Relaxed structures: amorphous Zn60Ge23Hf17 oxide

A learned potential made each cell by melting and quenching, and DFT then relaxed it at 0 K.

A cell of the glass, with its volume free (Ge10Hf7O59Zn25), relaxed in r2SCAN+rVV10:
101
Lattice="10.7704 0 0 0 10.7704 0 0 0 10.7704" pbc="T T T"
Zn 6.386 3.234 0.064
Hf 5.421 6.349 0.21
Hf 6.311 9.672 0.302
O 8.208 10.429 0.325
O 6.859 5.083 0.57
Zn 8.736 5.52 0.629
O 0.38 6.246 0.689
O 10.516 0.943 0.996
Ge 4.1 1.385 1.013
Zn 9.914 7.867 0.952
O 2.303 8.378 1.037
Hf 1.249 10.284 1.019
O 2.086 4.16 1.174
O 7.92 2.387 1.253
O 6.306 7.872 1.329
O 5.194 0.068 1.384
Ge 8.824 0.923 1.457
O 4.943 2.874 1.545
Hf 2.237 6.219 1.459
O 2.528 1.054 1.747
O 4.292 5.513 1.769
O 9.199 4.956 2.404
Zn 1.872 2.718 2.544
O 9.033 7.88 2.706
Zn 7.91 3.538 2.817
O 0.617 9.767 2.839
O 8.449 0.144 2.977
Ge 4.6 4.119 2.987
Zn 7.051 8.125 3.063
Zn 0.212 4.947 3.252
O 1.684 6.199 3.398
O 6.275 4.223 3.511
O 3.467 8.162 3.514
Zn 9.661 9.493 3.603
O 0.407 3.034 3.667
O 3.519 2.845 3.8
Zn 8.799 6.236 3.848
O 6.143 9.643 4.013
Zn 7.039 0.748 4.099
Zn 1.858 9.294 4.109
O 4.177 5.313 4.406
O 8.257 2.502 4.478
Ge 4.54 9.182 4.496
O 7.138 6.909 4.627
O 3.415 10.574 4.704
O 5.76 1.733 5.1
O 9.923 5.163 5.066
Zn 6.022 5.417 5.066
Hf 2.913 6.678 5.057
Hf 10.009 3.054 5.282
O 8.84 9.343 5.346
Hf 3.899 1.636 5.523
O 1.47 8.19 5.671
O 10.238 0.983 5.898
O 4.374 8.048 5.855
Zn 7.091 2.771 6.162
O 1.701 5.474 6.203
Zn 7.676 7.947 6.169
Ge 9.159 10.56 6.535
Zn 10.574 6.274 6.57
O 0.76 3.039 6.697
O 6.214 4.437 6.75
O 7.634 0.68 6.932
O 3.56 3.131 6.881
O 8.81 3.345 7.02
Ge 2.1 4.035 7.133
Zn 1.936 9.389 7.051
O 4.719 0.527 7.196
O 2.121 0.478 7.314
O 8.916 7.035 7.295
O 3.956 5.958 7.361
O 6.494 8.948 7.361
Zn 0.504 1.364 7.662
Ge 6.25 10.645 7.719
Zn 4.918 7.874 7.804
O 9.869 9.877 7.992
Ge 5.237 4.963 8.094
O 0.53 6.726 8.4
O 2.98 8.411 8.406
Zn 2.417 6.464 8.489
Zn 3.438 0.654 8.745
Ge 8.753 3.028 8.747
Zn 8.077 6.136 8.756
O 6.142 6.374 8.829
O 1.873 4.352 8.878
Zn 9.976 8.066 8.867
O 9.958 1.753 9.036
O 7.098 2.729 9.123
O 6.117 10.754 9.429
O 9.24 4.572 9.539
O 4.803 4.407 9.706
Zn 0.28 5.297 9.744
Zn 9.66 10.74 9.779
O 3.817 1.92 10.132
O 4.973 8.416 10.101
Ge 3.174 8.544 10.217
Zn 3.066 3.718 10.332
O 8.711 7.253 10.274
O 2.753 10.297 10.263
O 3.279 6.597 10.361
O 10.758 9.256 10.548

A cell of the glass, with its volume free (Ge9Hf7O57Zn25), relaxed in r2SCAN+rVV10:
98
Lattice="10.6279 0 0 0 10.6279 0 0 0 10.6279" pbc="T T T"
O 3.504 4.681 0.005
Zn 4.672 0.244 0.105
O 9.141 4.179 0.114
O 7.306 7.041 0.05
O 0.283 1.161 0.35
Zn 4.876 3.533 0.484
Hf 6.913 8.838 0.683
O 8.814 9.581 0.808
Ge 1.703 0.296 0.942
O 4.922 8.245 0.945
Zn 6.789 5.583 1.2
O 10.249 6.171 1.183
O 8.009 2.09 1.293
O 2.477 7.015 1.422
O 5.844 0.047 1.66
O 1.283 9.5 1.932
Zn 9.882 1.739 1.956
Zn 9.451 4.591 1.996
Ge 4.116 7.151 1.995
O 5.001 5.623 2.166
O 2.456 1.221 2.253
Ge 6.716 1.468 2.291
Zn 9.92 9.324 2.32
O 5.537 2.827 2.404
Zn 0.824 6.957 2.435
O 7.023 8.41 2.783
O 7.748 5.215 2.882
O 10.032 3.23 3.226
Zn 3.895 2.021 3.317
Zn 5.379 9.562 3.326
O 10.382 0.389 3.367
O 9.805 7.758 3.48
O 4.028 8.119 3.474
O 7.118 0.764 3.827
Hf 7.874 7.016 3.924
Hf 1.926 10.513 3.901
Hf 5.36 4.6 3.954
O 1.483 6.008 4.018
O 3.607 3.686 4.131
O 4.091 0.241 4.264
Zn 8.501 3.586 4.456
Zn 8.836 0.445 4.579
O 6.081 6.416 4.574
Zn 2.717 7.428 4.69
O 1.426 8.885 4.785
Zn 0.351 2.436 4.877
O 6.684 3.466 5.04
O 9.333 5.222 5.307
Ge 0.49 5.416 5.337
Zn 10.287 8.339 5.411
O 1.517 1.011 5.466
O 9.177 2.142 5.657
O 8.214 7.796 5.784
O 1.142 3.894 5.898
Zn 5.092 0.588 5.981
Zn 3.085 3.756 6.127
O 4.765 4.853 6.068
O 9.369 10.034 6.164
O 3.612 7.451 6.344
Zn 5.44 6.682 6.386
O 0.553 6.75 6.498
O 6.964 0.034 6.641
O 4.596 2.434 6.681
Ge 6.019 3.69 6.734
Ge 7.787 9.078 6.936
Zn 0.924 10.54 6.955
Zn 8.939 4.782 7.261
Hf 8.571 1.305 7.411
O 6.946 5.217 7.354
O 6.16 8.183 7.43
O 4.198 10.455 7.603
Hf 2.261 7.184 7.737
O 6.907 2.612 7.826
O 1.152 8.892 7.82
O 2.693 5.171 7.86
O 10.412 0.759 8.264
O 9.257 3.155 8.317
Ge 4.939 9.079 8.391
Zn 4.222 1.664 8.476
Zn 10.191 7.881 8.453
O 8.595 8.935 8.513
O 2.467 2.499 8.799
O 9.299 6.065 8.77
O 3.735 7.931 8.991
Zn 0.425 2.363 9.129
Zn 7.214 6.01 9.097
Ge 2.55 4.202 9.309
O 8.06 1.016 9.394
O 0.999 6.934 9.581
O 5.928 9.691 9.702
O 0.845 4.195 9.818
Zn 9.465 10.418 9.829
Hf 7.765 2.92 9.863
O 5.264 1.948 10.1
Ge 10.368 5.555 10.15
O 6.468 4.444 10.282
O 2.839 10.236 10.441
Zn 2.469 8.195 10.523

A cell of the glass, with its volume free (Ge10Hf7O59Zn25), relaxed in r2SCAN+rVV10:
101
Lattice="10.6762 0 0 0 10.6762 0 0 0 10.6762" pbc="T T T"
Ge 1.174 0.341 0.012
O 0.429 1.863 0.366
O 6.408 2.563 0.531
Zn 9.181 1.812 0.571
O 5.151 5.451 0.608
O 2.477 5.611 0.595
Zn 4.445 1.659 0.703
Hf 1.428 3.859 0.688
O 10.404 4.821 1
Zn 0.073 7.817 0.958
O 2.399 0.289 1.291
Ge 3.306 9.281 1.352
Zn 8.294 9.662 1.388
O 7.827 5.023 1.642
Hf 6.072 4.092 1.744
O 4.717 10.454 1.68
O 6.759 8.479 1.853
Zn 3.832 6.134 2.012
O 1.678 8.534 1.991
Zn 7.792 6.852 2.1
O 4.285 2.979 2.208
O 9.325 8.193 2.155
O 8.972 2.376 2.366
O 4.244 8.114 2.423
O 1.271 3.194 2.57
Zn 9.992 3.998 2.723
O 7.253 0.135 2.826
Ge 5.785 9.573 2.807
Zn 1.686 1.395 2.961
O 0.35 10.672 3.436
Ge 7.796 1.691 3.463
O 5.242 5.131 3.457
O 2.566 6.242 3.51
O 6.538 2.926 3.603
Ge 1.174 9.127 3.606
O 3.283 1.291 4.138
Hf 4.408 3.007 4.147
O 7.781 6.567 4.07
O 10.527 4.983 4.286
Zn 3.731 7.665 4.342
Zn 8.977 8.058 4.257
Ge 1.597 5.187 4.482
O 0.268 7.93 4.487
O 2.667 9.285 4.545
O 5.316 9.643 4.516
O 2.536 3.727 4.869
O 8.657 1.61 4.983
Hf 6.498 5.511 5.082
Zn 9.992 0.183 5.231
Hf 3.886 0.041 5.56
O 8.808 9.398 5.584
O 5.394 1.663 5.785
O 4.752 6.885 5.825
O 4.971 4.191 5.872
O 1.158 0.543 5.978
Zn 1.53 2.475 5.995
Zn 9.544 4.695 5.967
O 7.701 4.159 6.124
O 1.739 5.987 6.081
Zn 0.605 7.63 6.344
Zn 7.414 2.121 6.388
O 7.129 6.642 6.747
O 0.124 3.487 6.824
Zn 3.497 5.642 6.831
O 3.258 1.816 7.005
Zn 7.603 9.611 7.017
Ge 4.717 2.893 7.104
O 3.109 9.873 7.245
O 10.053 6.292 7.263
Ge 5.669 7.405 7.343
O 5.695 9.103 7.625
Ge 1.355 10.489 7.618
O 7.573 0.739 7.754
O 0.789 8.816 7.833
O 3.636 4.045 8.027
Zn 7.011 4.889 8.029
Zn 0.96 5.127 7.951
O 10.481 0.651 8.209
O 6.147 3.071 8.177
Zn 10.183 2.575 8.465
O 5.25 6.168 8.525
O 2.531 6.285 8.596
O 8.461 8.538 8.575
Ge 9.278 7.006 8.712
Zn 2.501 2.479 8.831
Zn 4.196 9.934 8.908
O 2.154 0.519 9.197
Zn 9.398 10.084 9.194
O 0.97 3.715 9.293
O 8.181 5.748 9.271
Zn 1.726 7.86 9.335
Hf 6.897 1.52 9.498
O 8.631 2.872 9.628
O 5.06 0.767 9.653
Hf 3.816 5.176 9.796
O 10.625 7.028 9.876
O 3.234 8.789 10.317
O 3.317 3.198 10.468
O 8.179 0.23 10.594
O 0.108 9.665 10.618
Zn 8.822 4.597 10.658

A cell of the glass, with its volume free (Ge10Hf7O59Zn25), relaxed in r2SCAN+rVV10:
101
Lattice="10.6392 0 0 0 10.6392 0 0 0 10.6392" pbc="T T T"
Zn 1.84 7.974 0.004
O 0.581 2.739 0.133
O 9.488 6.206 0.299
Ge 9.033 9.724 0.307
O 7.382 10.325 0.316
O 3.728 4.442 0.428
O 6.085 5.35 0.385
O 5.813 7.93 0.828
O 3.428 7.066 0.859
O 10.287 0.095 0.989
Zn 5.578 3.624 1.204
O 1.175 4.902 1.232
Hf 2.467 3 1.257
O 8.277 2.133 1.595
O 8.688 8.508 1.627
Ge 9.884 7.196 1.694
O 0.779 8.008 1.678
Zn 1.44 10.06 1.733
Zn 4.522 0.296 1.873
Zn 10.279 1.858 1.935
O 4.461 2.149 2.007
Ge 4.484 8.157 2.102
O 3.22 9.439 2.207
O 1.636 1.397 2.388
Zn 2.831 5.803 2.353
O 5.528 9.465 2.948
O 6.309 4.183 3.044
O 9.479 6.112 3.021
Zn 7.392 9.006 3.04
O 2.914 3.936 3.088
Zn 0.361 4.77 3.11
Zn 8.067 3.412 3.176
O 4.46 6.776 3.212
O 10.035 3.185 3.313
Zn 4.837 3.01 3.727
Zn 6.039 5.897 3.995
O 1.591 6.079 3.972
O 8.335 10.384 3.978
O 7.367 7.359 4.101
Zn 1.84 1.784 4.296
O 10.193 8.067 4.556
Ge 8.894 6.799 4.724
Zn 4.664 9.851 4.725
O 5.721 0.924 4.82
O 8.022 2.489 4.921
Ge 7.452 0.851 5.032
Zn 2.74 4.595 5.02
Ge 1.134 7.356 5.076
Zn 10.05 2.522 5.217
O 3.141 0.542 5.26
O 0.312 0.7 5.298
O 2.246 8.672 5.252
O 9.108 5.205 5.415
O 1.313 3.356 5.459
O 4.355 3.43 5.523
Zn 9.582 9.826 5.52
O 6.446 5.65 6.038
O 5.33 8.498 5.971
Zn 4.464 1.642 6.197
O 3.328 5.983 6.4
Hf 1.672 10.39 6.513
O 8.078 0.161 6.554
O 0.718 6.558 6.595
O 8.552 7.583 6.596
Zn 3.621 7.905 6.59
Zn 0.454 4.484 6.836
Zn 4.875 4.846 6.823
O 9.602 3.165 7.093
Hf 8.131 4.673 7.145
Hf 6.629 7.52 7.145
O 0.146 9.207 7.085
Zn 8.665 1.58 7.656
O 7.029 2.949 7.66
O 3.079 9.414 7.742
O 1.734 1.095 8.108
O 4.837 1.124 8.056
Hf 10.179 7.575 8.118
Zn 2.475 6.03 8.191
O 9.659 5.556 8.273
O 4.423 3.784 8.413
O 7.09 5.94 8.408
O 1.467 4.345 8.578
Ge 5.652 2.571 8.666
Zn 2.638 2.881 8.651
O 6.465 8.717 8.73
O 4.227 6.598 8.905
Hf 3.307 0.074 9.259
O 1.055 6.841 9.333
O 9.066 1.159 9.506
O 9.458 8.759 9.577
Zn 0.5 0.989 9.817
O 8.769 3.896 10.034
Hf 0.091 4.709 10.089
Zn 7.749 5.707 10.198
O 3.093 1.864 10.277
O 6.369 2.415 10.284
Ge 6.149 9.228 10.328
O 1.817 9.921 10.329
Ge 8.172 2.318 10.526
Ge 4.517 5.939 10.479
O 4.756 10.253 10.576

A cell of the glass, with its volume free (Ge9Hf7O57Zn25), relaxed in r2SCAN+rVV10:
98
Lattice="10.6433 0 0 0 10.6433 0 0 0 10.6433" pbc="T T T"
O 0.219 0.78 0.312
O 5.041 6.491 0.264
O 8.132 1.086 0.528
O 1.732 8.306 0.639
Zn 4.497 0.403 0.72
Zn 1.947 1.36 0.675
Ge 9.621 1.948 0.677
Zn 3.839 3.291 0.706
O 6.978 8.119 0.674
Ge 8.55 7.395 0.82
Zn 1.556 6.323 1.008
O 4.284 9.009 0.957
O 7.152 4.104 1.244
O 1.976 3.174 1.407
O 5.258 1.992 1.795
Ge 4.678 6.15 1.912
O 2.713 0.15 2
Zn 6.955 0.913 1.981
O 4.569 4.419 2.098
Ge 2.732 8.915 2.081
O 3.109 6.884 2.317
Zn 5.793 8.888 2.304
O 10.093 2.611 2.368
O 0.589 5.426 2.371
O 8.877 7.063 2.503
Ge 6.174 3.445 2.572
Ge 0.894 3.725 2.647
O 7.36 9.848 2.775
O 5.738 7.031 3.085
O 1.161 8.764 3.109
Zn 0.035 7.174 3.28
O 7.209 2.188 3.469
O 4.061 9.267 3.467
Zn 3.627 0.509 3.793
O 6.329 4.622 3.929
Zn 7.59 6.512 3.932
Zn 9.034 2.238 4.04
O 1.365 3.588 4.327
Zn 4.287 7.574 4.342
Zn 0.718 10.14 4.338
Ge 7.885 9.8 4.448
O 9.286 0.294 4.64
O 4.458 2.016 4.689
O 3.532 4.727 4.957
O 10.615 6.345 5.034
O 8.318 8.192 4.951
O 2.025 0.771 5.055
O 2.682 7.357 5.276
O 6.519 10.341 5.385
Hf 1.723 5.551 5.511
Zn 6.137 1.603 5.633
O 9.512 3.291 5.557
Hf 2.842 2.675 5.679
Hf 5.404 4.782 5.732
O 7.568 5.753 5.844
Zn 9.955 7.802 6.11
O 5.072 6.781 6.244
O 0.352 9.435 6.156
O 6.806 3.302 6.347
Ge 8.297 4.217 6.388
Zn 9.566 0.247 6.679
O 1.525 4.007 6.921
Ge 3.546 7.539 6.933
O 3.682 9.323 6.875
O 4.326 3.64 7.013
Zn 5.681 9.807 7.111
Hf 1.839 10.514 7.16
O 0.378 1.246 7.439
O 2.999 1.52 7.385
Zn 10.537 3.028 7.43
O 2.189 6.416 7.405
Zn 7.29 6.852 7.477
O 5.694 1.016 7.551
O 9.214 7.376 7.827
O 9.125 4.361 7.968
O 8.444 0.067 8.152
O 6.596 8.484 8.259
Hf 4.534 2.302 8.537
Zn 2.161 4.778 8.616
O 6.649 5.382 8.602
O 4.044 7.444 8.759
Zn 8.612 8.977 8.803
O 1.494 9.457 8.814
Zn 10.024 6.11 9.014
Zn 7.148 0.94 9.243
Zn 4.873 5.554 9.195
Zn 2.122 7.715 9.35
O 6.355 2.765 9.467
O 3.693 4.123 9.546
O 1.146 5.983 9.794
Hf 7.706 4.176 9.968
Hf 5.51 8.419 9.993
O 5.798 10.391 10.066
O 3.504 1.602 10.19
O 9.543 3.261 10.202
O 8.691 5.963 10.462
O 9.504 8.53 10.515
Zn 0.438 9.597 10.468

A cell of the glass, with its volume free (Ge10Hf7O59Zn25), relaxed in r2SCAN+rVV10:
101
Lattice="10.7065 0 0 0 10.7065 0 0 0 10.7065" pbc="T T T"
O 4.402 7.837 0
Ge 3.944 0.413 0.285
Zn 5.524 6.294 0.367
O 0.697 0.481 0.534
O 1.481 8.512 0.557
O 8.645 0.954 0.776
O 3.432 2.014 0.761
Zn 10.331 4.911 0.836
Ge 1.736 2.635 1.071
O 10.702 3.018 1.24
Zn 4.415 3.775 1.229
Zn 7.743 5.619 1.297
Zn 7.022 1.402 1.718
O 2.4 4.18 1.739
Zn 7.671 8.802 1.726
O 3.914 10.121 1.684
O 8.625 4.156 1.875
O 9.581 8.843 1.876
Zn 10.077 10.687 1.886
O 6.853 7.11 1.956
Zn 3.954 8.172 1.988
O 5.761 2.819 2.23
O 4.72 5.491 2.229
O 10.494 6.119 2.333
Hf 0.619 7.942 2.363
O 6.708 10.339 2.514
O 2.497 7.073 2.608
O 1.67 1.767 2.77
Zn 9.496 2.537 2.756
Zn 2.842 0.231 3.067
O 1.387 9.727 3.209
Hf 3.022 5.313 3.416
Zn 9.201 5.189 3.513
Zn 5.938 6.504 3.537
O 7.763 2.146 3.636
O 9.865 0.659 3.691
Ge 6.51 3.385 3.749
O 5.035 8.387 3.7
Ge 5.654 10.003 3.881
O 7.182 4.982 4.092
O 4.335 0.395 4.295
Ge 1.327 2.617 4.331
O 10.503 3.473 4.267
O 0.052 8.061 4.456
O 2.895 3.373 4.567
O 4.505 5.883 4.819
Zn 8.326 0.782 4.929
O 1.687 5.709 4.904
Hf 0.367 10.2 4.864
O 5.613 3.035 5.232
O 9.538 5.751 5.349
O 6.805 10.204 5.28
Ge 0.376 6.646 5.434
Zn 4.028 1.941 5.477
O 1.23 1.343 5.559
Zn 9.692 3.771 6.188
O 9.475 9.836 6.158
Ge 4.773 6.697 6.32
O 6.417 7.415 6.286
O 8.762 2.023 6.375
O 1.495 9.496 6.381
Zn 8.15 6.415 6.589
Zn 6.289 3.993 6.752
O 3.584 7.802 6.831
Hf 7.134 9.283 7.036
O 3.417 0.877 7.143
O 0.336 6.989 7.168
O 0.591 3.651 7.349
O 8.045 4.635 7.257
O 4.948 5.351 7.518
Hf 3.11 9.567 7.586
Hf 10.547 8.953 7.661
O 8.562 7.978 7.787
Ge 8.006 1.824 7.928
O 6.355 2.414 7.932
O 5.336 9.544 7.92
Hf 1.653 2.084 7.986
O 3.496 3.087 8.195
O 7.889 0.087 8.266
Zn 4.862 1.387 8.434
Zn 0.643 5.339 8.384
O 0.691 0.302 8.453
Ge 3.851 4.683 8.81
O 1.717 8.622 8.76
O 2.456 5.71 9.089
O 8.871 2.689 9.182
Zn 8.344 4.588 9.197
O 10.071 9.186 9.65
Zn 8.654 7.359 9.75
O 2.927 10.495 9.684
O 10.008 5.681 9.774
O 1.397 2.666 9.899
Zn 5.627 9.127 9.853
O 7.311 5.914 10.135
Zn 2.582 7.357 10.1
Ge 1.09 9.881 10.077
Zn 8.489 10.329 10.116
O 5.481 0.536 10.175
O 4.83 4.603 10.229
Zn 10.144 1.914 10.379
O 7.404 8.787 10.422
